Relaxed surfaces of IrBiS3 (Pnma)

Miller indices refer to the conventional cell with roughly a = 8.5 Å, b = 3.7 Å, c = 12.8 Å. A slab's termination, or an adsorbate's site, needn't be the most stable one. Unless it was free, the lattice is the bulk crystal's, which may come from another functional.

A (001) slab (4 Bi, 4 Ir and 12 S atoms), relaxed in r2SCAN+rVV10:
20
Lattice="3.712 0 0 0 8.5303 0 0 0 26.0282" pbc="T T F"
S 0.928 6.892 7.193
Bi 2.784 0.118 7.829
S 2.784 4.275 8.549
Ir 0.928 5.672 9.233
S 0.928 1.462 9.813
S 2.784 7.052 9.909
Ir 2.784 2.86 10.454
S 0.928 4.211 11.077
Bi 0.928 8.402 12.1
S 2.784 1.707 12.517
S 2.784 5.972 13.511
Bi 0.928 4.137 13.929
S 0.928 8.477 14.951
Ir 2.784 7.125 15.574
S 2.784 2.787 16.119
S 0.928 5.727 16.215
Ir 0.928 1.407 16.795
S 2.784 0.01 17.479
Bi 2.784 4.384 18.199
S 0.928 2.626 18.835

A (210) slab (16 Bi, 16 Ir and 48 S atoms), relaxed in r2SCAN+rVV10:
80
Lattice="11.3084 0 0 0 12.632 0 0 0 24.8461" pbc="T T F"
Bi 2.083 8.752 7.333
Bi 7.738 10.196 7.333
S 4.642 9.05 7.362
S 10.296 9.898 7.362
S 7.477 7.447 7.546
S 1.823 11.501 7.546
S 10.83 6.37 7.986
S 5.176 12.578 7.986
Ir 5.307 6.966 8.162
Ir 10.961 11.982 8.162
S 8.674 0.003 8.43
S 3.02 6.313 8.43
Ir 2.974 0.542 8.66
Ir 8.628 5.774 8.66
S 0.723 1.287 9.016
S 6.378 5.029 9.016
Bi 6.513 1.892 9.324
S 3.896 2.593 9.284
S 9.551 3.723 9.284
Bi 0.859 4.424 9.324
Bi 10.537 8.393 9.85
Bi 4.883 10.555 9.85
S 1.859 8.95 9.937
S 7.513 9.998 9.937
S 5.008 7.576 10.333
S 10.663 11.372 10.333
Ir 2.768 6.95 10.745
Ir 8.422 11.998 10.745
S 2.706 0.005 10.846
S 8.36 6.311 10.846
S 6.156 0.034 11.234
S 0.502 6.282 11.234
Ir 0.472 0.566 11.303
Ir 6.127 5.75 11.303
S 9.522 1.21 11.774
S 3.868 5.106 11.774
Bi 3.835 2.365 11.907
Bi 9.49 3.951 11.907
S 1.251 2.679 12.052
S 6.906 3.637 12.052
S 10.837 8.995 12.794
S 5.183 9.953 12.794
Bi 8.254 8.681 12.939
Bi 2.599 10.267 12.939
S 2.567 7.526 13.072
S 8.221 11.422 13.072
Ir 0.308 6.882 13.543
Ir 5.962 12.066 13.543
S 5.933 6.35 13.612
S 0.279 12.598 13.612
S 9.383 6.321 14.001
S 3.729 12.627 14.001
Ir 9.321 0.634 14.101
Ir 3.667 5.682 14.101
S 7.08 1.26 14.513
S 1.426 5.056 14.513
S 10.23 2.634 14.909
S 4.575 3.682 14.909
Bi 1.552 2.077 14.997
Bi 7.206 4.239 14.997
Bi 5.576 8.208 15.522
Bi 11.23 10.74 15.522
S 8.193 8.909 15.562
S 2.538 10.039 15.562
S 0.057 7.603 15.831
S 5.711 11.346 15.831
Ir 9.115 6.858 16.186
Ir 3.461 12.09 16.186
S 3.415 6.319 16.416
S 9.069 12.629 16.416
Ir 6.782 0.65 16.684
Ir 1.128 5.666 16.684
S 1.259 0.054 16.86
S 6.913 6.262 16.86
S 4.612 1.131 17.3
S 10.266 5.185 17.3
Bi 10.005 2.436 17.513
S 7.447 2.734 17.484
S 1.793 3.582 17.484
Bi 4.351 3.88 17.513

A (101) slab (8 Bi, 8 Ir and 24 S atoms), relaxed in r2SCAN+rVV10:
40
Lattice="3.712 0 0 0 15.2425 0 0 0 31.3266" pbc="T T F"
Bi 0.928 14.205 7.508
S 2.784 0.686 8.375
Bi 0.928 3.32 9.765
S 0.928 6.047 9.78
S 0.928 13.497 9.918
Ir 2.784 14.934 10.581
S 0.928 0.986 11.315
Ir 2.784 6.229 11.304
S 2.784 8.589 11.429
S 2.784 3.907 11.515
S 0.928 11.188 12.695
S 0.928 6.5 12.783
S 2.784 14.263 12.828
Ir 0.928 8.85 12.942
Ir 0.928 0.335 13.601
S 2.784 1.638 14.382
Bi 0.928 4.162 14.36
S 2.784 9.084 14.462
Bi 2.784 11.802 14.451
S 2.784 5.526 15.663
S 0.928 14.491 15.664
S 0.928 3.136 16.945
Bi 0.928 8.215 16.875
S 0.928 10.933 16.865
Bi 2.784 0.612 16.966
Ir 2.784 4.439 17.726
Ir 2.784 11.166 18.384
S 0.928 5.754 18.498
S 2.784 13.516 18.544
S 2.784 8.829 18.632
S 0.928 0.867 19.812
S 0.928 11.428 19.897
S 2.784 3.788 20.011
Ir 0.928 13.787 20.023
Ir 0.928 5.082 20.746
S 2.784 6.519 21.409
S 2.784 13.97 21.547
Bi 2.784 1.454 21.562
S 0.928 4.088 22.951
Bi 2.784 5.811 23.818

A (100) slab (8 Bi, 8 Ir and 24 S atoms), relaxed in r2SCAN+rVV10:
40
Lattice="3.712 0 0 0 12.632 0 0 0 36.1184" pbc="T T F"
Bi 0.928 1.865 7.282
S 2.784 2.799 8.921
S 0.928 12.554 8.873
Ir 2.784 0.733 10.239
S 0.928 1.342 11.578
Bi 0.928 4.129 11.584
S 2.784 11.475 11.616
Ir 0.928 12.106 13.033
S 0.928 6.388 13.103
S 2.784 3.662 13.37
S 0.928 10.015 14.092
S 2.784 0.091 14.427
Ir 2.784 5.685 14.464
Bi 0.928 2.158 15.831
S 0.928 5.041 15.849
Bi 2.784 10.398 15.914
S 2.784 7.528 15.963
Ir 0.928 6.886 17.344
S 0.928 12.535 17.41
S 2.784 2.622 17.661
S 0.928 8.938 18.457
S 2.784 6.219 18.709
Ir 2.784 0.57 18.775
S 0.928 1.212 20.156
Bi 0.928 4.082 20.204
Bi 2.784 8.474 20.287
S 2.784 11.357 20.269
S 0.928 6.407 21.692
Ir 0.928 12.001 21.654
S 2.784 3.699 22.026
S 0.928 9.978 22.748
S 2.784 0.072 23.015
Ir 2.784 5.79 23.086
S 0.928 5.159 24.503
S 2.784 7.658 24.54
Bi 2.784 10.445 24.534
Ir 0.928 7.049 25.879
S 2.784 6.238 27.246
S 0.928 9.115 27.198
Bi 2.784 8.181 28.836

A (102) slab (12 Bi, 12 Ir and 36 S atoms), relaxed in r2SCAN+rVV10 with the first 40 atoms held:
60
Lattice="3.712 0 0 0 21.2281 0 0 0 33.4077" pbc="T T F"
Bi 0.928 4.598 12.306
S 0.928 11.82 12.434
S 2.784 20.546 12.676
Ir 0.928 0.814 12.952
S 2.784 6.346 13.059
S 2.784 2.305 13.248
S 2.784 14.845 13.208
Bi 0.928 9.177 13.29
S 0.928 17.677 13.59
Ir 2.784 12.538 13.774
Ir 0.928 15.546 14.558
S 2.784 10.407 14.742
Bi 2.784 18.907 15.042
S 0.928 4.551 15.084
S 0.928 13.239 15.124
S 0.928 0.51 15.273
Ir 2.784 6.042 15.38
S 0.928 7.538 15.656
S 2.784 16.264 15.897
Bi 2.784 2.258 16.026
Bi 0.928 11.454 17.382
S 0.928 18.676 17.51
S 2.784 6.174 17.752
Ir 0.928 7.669 18.028
S 2.784 13.201 18.135
S 2.784 0.473 18.284
S 2.784 9.16 18.324
Bi 0.928 16.032 18.366
S 0.928 3.305 18.666
Ir 2.784 19.394 18.85
Ir 0.928 1.173 19.634
S 2.784 17.262 19.818
Bi 2.784 4.535 20.118
S 0.928 11.407 20.16
S 0.928 20.094 20.2
S 0.928 7.366 20.349
Ir 2.784 12.898 20.456
S 0.928 14.393 20.732
S 2.784 1.891 20.974
Bi 2.784 9.113 21.102
Bi 0.928 18.825 7.689
S 2.784 20.597 7.959
S 0.928 18.891 10.203
Ir 2.784 20.478 10.355
S 0.928 0.768 10.579
S 0.928 4.356 22.607
S 2.784 13.052 22.826
Ir 0.928 14.521 23.081
S 2.784 16.096 23.231
S 2.784 7.366 23.331
Bi 0.928 1.851 23.384
S 0.928 10.222 23.645
Ir 2.784 5.101 23.958
Ir 0.928 8.116 24.629
S 2.784 2.916 24.912
Bi 2.784 11.385 25.097
S 0.928 5.837 25.318
S 0.928 14.301 25.485
Bi 2.784 16.228 25.741
S 2.784 8.816 25.997

A (211) slab (16 Bi, 16 Ir and 48 S atoms), relaxed in r2SCAN+rVV10 with the first 25 atoms held:
80
Lattice="11.3084 0 0 2.4369 12.9386 0 0 0 26.0275" pbc="T T F"
Ir 10.83 12.123 11.135
S 5.17 12.622 11.241
S 8.575 12.649 11.762
Ir 0.478 0.21 11.868
S 4.988 7.244 12.407
S 9.538 0.753 12.503
S 1.881 8.642 12.467
S 8.388 5.986 12.638
Bi 10.574 8.177 12.552
S 7.535 9.681 12.697
Bi 3.952 1.661 12.766
Ir 2.739 6.483 12.753
S 1.336 2.046 13.039
Ir 6.133 5.244 12.984
Bi 4.92 10.066 12.971
S 11.792 5.741 13.099
Bi 9.606 3.549 13.184
S 10.642 10.973 13.233
S 6.99 3.085 13.269
S 3.884 4.483 13.33
Ir 8.393 11.517 13.869
S 2.734 12.016 13.975
S 6.138 12.043 14.495
Ir 11.787 12.542 14.601
S 2.551 6.638 15.14
S 12.573 10.871 7.167
Bi 10.138 11.275 7.53
S 4.216 12.182 7.92
S 5.096 0.257 8.475
Ir 13.379 12.595 8.548
S 8.622 0.303 8.961
Ir 2.877 0.728 9.242
S 7.399 7.77 9.681
S 0.673 1.381 9.787
Bi 1.948 8.88 9.783
S 4.486 9.26 9.781
S 10.787 6.622 9.883
S 9.996 10.257 9.955
Bi 6.366 1.888 10.053
Bi 7.349 10.563 10.141
Ir 5.242 7.108 10.176
S 3.838 2.618 10.324
S 2.969 6.368 10.329
Ir 8.586 5.899 10.388
S 9.498 3.75 10.567
Bi 12.094 4.475 10.65
S 6.358 5.053 10.602
S 13.062 11.598 10.557
S 7.128 0.141 15.188
S 10.774 8.047 15.199
Bi 8.168 7.717 15.325
S 5.917 5.328 15.386
Ir 11.595 5.852 15.465
S 5.019 9.096 15.454
Bi 1.549 0.994 15.692
Ir 3.656 4.574 15.702
Bi 2.38 9.87 15.665
S 10.23 1.421 15.797
S 9.362 5.201 15.827
S 8.19 10.389 15.947
S 1.432 3.888 16
S 4.576 2.438 16.05
Bi 7.208 2.928 16.125
Ir 5.947 10.981 16.506
S 11.576 11.459 16.772
Ir 9.291 12.044 17.2
S 3.763 11.452 17.259
Bi 5.619 6.545 17.723
S 11.418 6.105 17.864
S 8.183 7.442 17.917
S 7.122 12.392 17.911
S 3.44 4.702 18.119
Ir 9.154 5.296 18.075
Ir 1.147 4.011 18.241
Bi 10.08 0.705 18.325
S 7.526 0.973 18.402
S 1.848 1.796 18.572
S 6.95 4.506 18.555
Bi 4.393 2.095 18.65
S 10.302 3.414 18.734

A (212) slab (20 Bi, 20 Ir and 60 S atoms), relaxed in r2SCAN+rVV10:
100
Lattice="11.3084 0 0 4.8738 13.8177 0 0 0 28.6433" pbc="T T F"
S 15.02 12.421 7.111
Bi 12.594 12.687 7.579
S 6.654 13.461 8.181
S 5.04 0.635 8.813
Ir 15.809 13.751 8.87
S 13.232 7.655 8.964
S 11.96 4.652 9.085
S 9.874 8.783 9.061
Bi 4.47 9.884 9.301
S 8.62 0.474 9.415
Bi 3.168 5.456 9.374
S 8.787 5.937 9.407
Ir 11.023 6.799 9.363
S 5.456 7.305 9.403
Ir 7.732 8.054 9.43
S 6.995 10.265 9.452
S 12.506 11.172 9.749
Ir 2.857 0.856 9.768
Bi 9.847 11.46 9.958
S 0.663 1.293 10.472
Bi 6.317 1.849 10.684
S 15.559 12.361 10.657
S 3.794 2.542 11.154
Ir 13.329 12.746 11.302
S 9.406 3.459 11.645
Bi 12.008 3.838 11.606
S 10.825 6.393 11.573
S 7.465 7.717 11.644
S 7.638 13.327 11.592
Ir 8.591 5.66 11.813
Ir 5.239 6.989 11.803
Bi 13.018 8.672 11.779
S 6.323 4.866 11.947
S 2.976 6.201 11.939
S 4.328 9.171 11.864
S 11.067 13.203 11.912
S 9.972 10.196 12.293
Ir 5.379 13.611 12.312
Bi 7.324 10.482 12.541
S 9.548 0.198 13.001
S 13.073 11.248 13.143
Bi 3.93 1.194 13.496
S 1.325 1.4 13.829
Ir 10.821 11.745 13.829
S 4.994 6.636 14.148
S 6.975 2.396 14.221
Bi 9.587 2.826 14.188
S 8.392 5.352 14.179
S 5.184 12.074 14.153
Ir 6.142 4.592 14.325
Ir 2.73 5.822 14.318
S 13.205 8.017 14.422
S 3.877 3.778 14.495
S 11.788 5.061 14.465
Bi 10.593 7.588 14.455
S 8.561 12.157 14.491
S 7.546 9.013 14.814
Ir 14.233 12.486 14.814
Bi 4.942 9.22 15.147
S 11.98 12.983 15.5
S 10.632 10.215 15.642
Bi 6.421 13.749 16.103
Ir 8.366 10.62 16.331
S 10.208 0.217 16.35
S 5.896 4.213 16.705
S 2.549 5.547 16.696
S 13.986 11.028 16.731
S 4.544 1.242 16.779
Ir 3.632 3.424 16.841
Ir 11.589 4.753 16.83
Bi 7.162 1.741 16.864
S 1.407 2.696 17
Bi 8.172 6.576 17.037
S 10.774 6.954 16.998
S 9.355 4.02 17.07
S 6.108 10.904 17.051
Ir 11.724 11.485 17.341
S 5.077 7.872 17.489
Bi 13.863 8.564 17.959
S 9.495 11.87 17.986
S 8.209 9.12 18.171
Bi 15.207 12.771 18.686
Ir 6.014 9.557 18.875
S 12.548 13.059 18.894
S 1.876 0.148 19.191
Ir 1.139 2.359 19.214
S 3.415 3.109 19.24
S 11.393 4.476 19.236
S 11.56 9.939 19.229
Bi 4.401 0.53 19.342
Ir 9.157 3.614 19.281
Bi 5.704 4.957 19.269
S 10.306 1.63 19.582
S 8.22 5.762 19.558
S 6.948 2.758 19.679
S 3.832 9.778 19.83
Ir 9.245 10.48 19.774
S 7.091 10.77 20.462
Bi 12.46 11.544 21.064
S 10.034 11.81 21.532

A (102) slab (12 Bi, 12 Ir and 36 S atoms), relaxed in r2SCAN+rVV10:
60
Lattice="3.712 0 0 0 21.2281 0 0 0 28.3316" pbc="T T F"
S 0.928 5.031 7.444
Bi 0.928 18.77 7.351
S 2.784 13.703 7.586
S 2.784 20.61 7.782
Ir 0.928 15.106 8.001
Bi 0.928 2.478 8.213
S 2.784 7.93 8.178
S 2.784 16.61 8.22
S 0.928 10.738 8.475
Ir 2.784 5.668 8.857
Ir 0.928 8.654 9.549
S 2.784 3.502 9.714
Bi 2.784 12.012 9.806
S 0.928 18.937 9.953
S 0.928 6.387 10.169
S 0.928 14.893 10.224
Ir 2.784 20.445 10.174
S 0.928 0.697 10.453
S 2.784 9.427 10.878
Bi 2.784 16.615 11.104
Bi 0.928 4.685 12.386
S 0.928 11.818 12.446
S 2.784 20.538 12.542
Ir 0.928 0.812 12.828
S 2.784 2.298 13.156
S 2.784 6.396 13.204
Bi 0.928 9.203 13.201
S 2.784 14.839 13.216
S 0.928 17.683 13.573
Ir 2.784 12.522 13.778
Ir 0.928 15.562 14.554
S 2.784 10.4 14.759
S 0.928 0.46 15.127
S 0.928 13.245 15.116
Bi 2.784 18.881 15.13
S 0.928 4.558 15.176
Ir 2.784 6.044 15.504
S 0.928 7.546 15.789
Bi 2.784 2.171 15.946
S 2.784 16.266 15.885
Bi 0.928 11.469 17.228
S 0.928 18.657 17.454
S 2.784 6.159 17.878
S 2.784 13.191 18.108
S 2.784 0.468 18.162
Ir 0.928 7.639 18.157
S 2.784 9.147 18.378
Bi 0.928 16.072 18.525
S 0.928 3.354 18.617
Ir 2.784 19.43 18.783
Ir 0.928 1.188 19.475
S 2.784 17.346 19.856
Bi 2.784 4.377 20.119
S 0.928 11.474 20.111
S 0.928 20.154 20.153
Ir 2.784 12.978 20.331
S 0.928 7.474 20.55
S 0.928 14.381 20.745
S 2.784 1.825 20.888
Bi 2.784 9.313 20.981

A (103) slab (12 Bi, 12 Ir and 36 S atoms), relaxed in r2SCAN+rVV10:
60
Lattice="3.712 0 0 0 28.5388 0 0 0 24.6291" pbc="T T F"
S 0.928 2.537 7.283
S 0.928 13.541 7.346
S 0.928 25.068 7.286
S 0.928 10.52 7.402
S 2.784 28.131 7.427
Ir 2.784 11.973 7.565
S 0.928 6.677 7.871
Ir 2.784 26.015 8.521
Ir 0.928 0.567 8.637
Bi 2.784 3.892 8.563
Bi 2.784 8.343 8.624
Bi 0.928 17.688 8.602
Bi 0.928 22.73 8.594
S 2.784 19.603 8.782
S 0.928 26.988 9.636
S 2.784 12.666 9.662
Ir 0.928 14.12 9.671
S 2.784 15.705 9.717
S 2.784 1.549 9.827
S 2.784 24.074 9.831
S 0.928 4.164 11.017
S 0.928 10.068 11.069
Ir 2.784 19.848 11.148
S 2.784 7.235 11.214
S 0.928 18.318 11.17
S 0.928 21.368 11.164
S 0.928 14.25 12.014
Bi 0.928 25.741 12.078
Ir 2.784 5.082 12.22
Bi 0.928 1.756 12.279
Ir 0.928 8.158 12.41
Bi 2.784 11.485 12.35
Bi 2.784 16.039 12.552
S 2.784 27.53 12.615
S 0.928 6.006 13.415
S 2.784 20.411 13.465
Ir 0.928 21.931 13.481
S 2.784 23.461 13.459
S 2.784 3.173 13.56
S 2.784 9.077 13.612
S 0.928 11.692 14.802
S 0.928 17.705 14.799
S 0.928 26.075 14.912
S 0.928 0.575 14.967
S 2.784 14.791 14.994
Ir 2.784 27.659 14.958
S 0.928 22.176 15.847
Bi 0.928 4.898 16.005
Ir 2.784 12.674 15.992
Bi 2.784 19.049 16.035
Bi 2.784 24.092 16.027
Bi 0.928 9.348 16.066
Ir 0.928 15.764 16.108
S 2.784 6.563 16.758
Ir 0.928 1.268 17.064
S 2.784 2.721 17.228
S 0.928 13.649 17.202
S 2.784 10.704 17.346
S 2.784 16.712 17.343
S 2.784 28.238 17.283

A (213) slab (20 Bi, 20 Ir and 60 S atoms), relaxed in r2SCAN+rVV10 with the first 44 atoms held:
100
Lattice="11.3084 0 0 -3.9978 15.1701 0 0 0 28.3483" pbc="T T F"
S -1.264 14.476 11.595
S 3.773 2.412 11.792
S 1.101 11.207 11.893
S 2.14 14.314 12.09
Bi -1.515 11.468 12.287
S 9.427 3.298 12.381
Ir -3.519 14.741 12.369
Bi 0.735 3.762 12.469
S -0.484 6.231 12.838
S 6.32 4.58 12.942
Ir 8.57 5.415 12.893
S 4.208 12.22 12.859
Ir 5.176 6.654 13.124
S 7.425 7.489 13.075
S 2.921 5.838 13.179
S 5.54 15.019 13.158
Bi 1.702 8.307 13.548
S 4.318 8.771 13.636
Ir 1.958 12.498 13.648
Bi 3.952 0.601 13.73
S 7.607 12.926 13.927
S 1.336 0.862 14.124
S -1.336 9.657 14.225
S -0.297 12.763 14.422
Bi 7.356 9.918 14.619
S 6.99 1.748 14.713
Ir 5.352 13.191 14.701
Bi 9.606 2.212 14.801
Ir 6.133 3.865 15.224
S 8.388 4.681 15.169
S 1.771 10.67 15.19
S 3.884 3.03 15.273
S 4.988 5.938 15.407
S 0.484 4.287 15.511
Ir 2.739 5.103 15.456
S 3.103 13.468 15.489
Bi -0.735 6.756 15.879
S 1.881 7.221 15.967
Ir -0.478 10.948 15.979
Bi -2.483 14.221 16.061
S 5.17 11.375 16.258
S 6.21 14.481 16.455
S 7.535 8.107 16.556
S -2.734 11.213 16.753
S 6.062 14.602 7.088
Bi 3.663 14.689 7.6
S 1.724 0.074 8.373
Ir 10.86 0.312 9.074
S 5.037 0.812 9.271
S 3.533 12.808 9.468
S 8.569 0.73 9.75
Bi 0.967 13.282 9.946
Ir 2.808 1.039 10.112
S 0.604 4.91 10.088
Bi 3.117 5.681 10.474
S 1.877 7.888 10.495
S 6.67 13.736 10.548
S 8.751 6.123 10.593
Ir -0.334 6.993 10.719
S 5.409 7.416 10.823
S -1.488 8.992 10.786
S 0.625 1.39 10.872
Ir 7.68 8.199 10.965
Bi 6.352 1.915 11.327
Bi 4.4 9.943 11.25
Ir 4.44 14.039 11.297
S 6.905 10.362 11.368
Ir 2.896 11.663 17.039
S 4.545 0.127 17.063
Bi 4.999 8.664 17.125
Bi 7.135 0.574 17.177
Ir 3.647 2.284 17.512
S 5.918 3.089 17.496
S -0.639 9.14 17.496
S 1.43 1.56 17.564
Ir 0.326 3.62 17.787
S 2.622 4.422 17.769
S 0.677 11.906 17.783
S 9.401 2.849 17.86
Bi 8.233 5.248 18.173
S -0.534 5.761 18.307
Ir 8.482 9.486 18.265
Bi 6.393 12.758 18.501
S 2.741 9.816 18.644
S 3.739 12.967 18.813
S 6.27 9.585 19.169
Ir 0.427 10.229 19.296
S -2.072 13.805 19.318
Bi 0.44 14.145 19.481
Ir 1.192 0.816 19.682
S 3.473 1.544 19.83
S 10.358 0.039 19.901
Ir 9.216 2.038 19.948
S -1.731 10.388 20.027
S 0.133 2.894 20.091
S 7.008 1.107 20.171
Bi 5.736 3.289 20.165
S 8.245 4.115 20.574
Bi 3.669 11.112 20.698
S 1.237 11.286 21.219

A (111) slab (16 Bi, 16 Ir and 48 S atoms), relaxed in r2SCAN+rVV10:
80
Lattice="9.303 0 0 1.4811 13.0826 0 0 0 27.1152" pbc="T T F"
S 4.302 0.667 7.224
S 9.815 7.47 7.279
S 2.595 12.604 7.638
Bi 2.159 5.534 7.665
S 9.112 10.999 7.69
S 9.121 4.418 8.14
S 6.498 8.236 8.116
Bi 5.978 2.183 8.432
Ir 7.94 6.459 8.364
Bi 6.661 11.043 8.482
Ir 2.481 1.009 8.69
Ir 10 12.832 8.847
S 3.593 9.58 8.986
S 5.914 5.46 9.143
Ir 4.595 7.485 9.146
S 3.65 2.922 9.488
Bi 1.093 9.098 9.498
S 0.493 1.415 9.91
S 6.39 0.069 9.956
S 2.517 6.625 9.966
S 8.358 6.428 10.585
S 4.451 13.016 10.619
Bi 0.577 4.053 10.691
S 10.384 11.706 10.826
S 7.335 10.186 10.975
S 4.995 7.441 11.397
S 7.424 3.446 11.451
Ir 6.387 5.547 11.525
Ir 0.993 0.203 11.898
Bi 4.48 1.908 11.906
Bi 4.842 10.34 11.852
Ir 8.361 12.031 12.029
Ir 2.99 6.542 12.325
S 1.989 8.686 12.345
S 4.368 4.636 12.479
S 2.05 2.048 12.916
S 8.265 0.527 13.142
Bi 8.877 8.091 13.103
S 0.952 5.67 13.243
S 6.309 12.352 13.229
S 6.87 5.642 13.872
S 2.994 12.042 13.886
Bi 8.248 3.22 14.013
S 8.86 10.785 13.973
S 5.772 9.264 14.2
S 3.454 6.675 14.636
S 5.833 2.625 14.77
Ir 4.832 4.769 14.79
Ir 10.244 12.363 15.086
Bi 3.342 9.404 15.209
Ir 6.829 11.109 15.217
Bi 2.98 0.971 15.263
Ir 1.435 5.765 15.59
S 2.826 3.87 15.718
S 9.7 7.865 15.665
S 0.486 1.125 16.14
S 8.222 12.688 16.289
Bi 7.245 7.258 16.425
S 8.767 4.883 16.53
S 4.852 11.378 16.496
S 5.305 4.686 17.149
S 7.328 9.896 17.205
S 1.432 11.243 17.16
Bi 6.729 2.213 17.618
S 4.172 8.39 17.627
Ir 3.226 3.827 17.969
S 1.908 5.852 17.972
S 4.229 1.732 18.129
Ir 8.606 11.562 18.268
Ir 5.341 10.302 18.425
Bi 1.161 0.268 18.634
Bi 1.843 9.128 18.683
Ir 9.185 4.852 18.751
S 1.324 3.076 19
S 8.004 6.894 18.976
S 8.013 0.313 19.425
Bi 5.662 5.778 19.45
S 6.708 11.79 19.477
S 7.309 3.842 19.836
S 3.52 10.644 19.891
